Relaxed structures: InP/In0.625Ga0.375As0.125P0.875 on InP(001)

Each layer is strained to the substrate's lattice, and an alloy is one quasirandom cell.

A superlattice of the two layers (As4Ga9In39P44), relaxed in r2SCAN:
96
Lattice="8.3226 0 0 0 8.3226 0 0 0 34.4357" pbc="T T T"
In 0.02 4.183 0.679
In 4.145 4.184 0.74
In 0.019 8.304 0.715
In 4.146 8.304 0.777
P 2.065 4.166 2.203
P 6.26 4.184 2.163
P 2.065 8.32 2.229
P 6.26 8.304 2.19
In 6.251 2.088 3.636
In 2.074 2.087 3.674
In 2.073 6.238 3.683
In 6.251 6.238 3.674
P 4.172 2.085 5.122
P 8.313 2.085 5.134
P 4.165 6.24 5.137
P 8.32 6.239 5.151
In 4.164 0.004 6.602
In 8.32 0.004 6.606
In 4.164 4.159 6.606
In 8.32 4.158 6.611
P 2.079 0.002 8.073
P 6.243 0.001 8.076
P 2.079 4.16 8.073
P 6.243 4.161 8.077
In 2.074 2.082 9.544
In 6.247 2.082 9.544
In 2.074 6.241 9.545
In 6.247 6.241 9.544
P 4.161 2.084 10.995
P 8.321 2.084 11.026
P 4.162 6.238 11.001
P 8.319 6.238 11.03
In 4.164 0.003 12.452
In 8.317 0.002 12.497
In 4.163 4.157 12.467
In 8.317 4.158 12.511
P 2.103 0.003 13.929
P 6.215 0.011 13.948
P 6.216 4.149 13.97
P 2.102 4.156 13.953
In 2.126 2.068 15.415
In 2.126 6.253 15.399
In 6.192 6.252 15.408
In 6.188 2.069 15.454
P 0.015 2.057 16.817
P 0.001 6.26 16.777
P 4.134 2.062 17.003
P 4.155 6.256 16.963
In 0.024 4.174 18.204
Ga 4.138 4.18 18.222
In 0.02 8.302 18.277
Ga 4.142 8.295 18.302
P 6.145 0 19.607
As 6.15 4.156 19.609
As 2.174 4.25 19.694
P 2.177 8.233 19.687
In 2.116 2.037 21.124
In 6.208 2.036 21.124
Ga 2.124 6.293 21.085
In 6.217 6.281 21.111
P 0.126 6.26 22.424
P 4.048 6.258 22.48
P 0.001 2.069 22.555
P 4.162 2.071 22.617
In 0.046 4.205 23.969
In 4.122 4.207 23.986
In 0.046 8.284 23.993
In 4.123 8.282 24.008
P 6.237 4.276 25.4
P 6.237 8.209 25.406
P 2.093 0 25.521
P 2.092 4.161 25.518
Ga 6.213 6.246 26.74
Ga 2.108 2.073 26.778
In 6.206 2.077 26.754
Ga 2.102 6.247 26.758
P 8.319 6.253 27.93
P 0.107 2.065 28.038
P 4.154 6.25 28.077
P 4.047 2.067 28.186
In 0.039 4.197 29.397
Ga 4.115 4.196 29.388
In 0.034 8.28 29.456
Ga 4.121 8.281 29.453
P 6.134 8.319 30.748
As 6.138 4.16 30.761
As 2.181 4.276 30.895
P 2.183 8.208 30.876
In 2.122 2.033 32.277
In 6.199 2.032 32.267
Ga 2.132 6.298 32.309
In 6.207 6.286 32.272
P 0.101 6.263 33.603
P 8.319 2.065 33.683
P 4.073 6.263 33.697
P 4.163 2.066 33.778
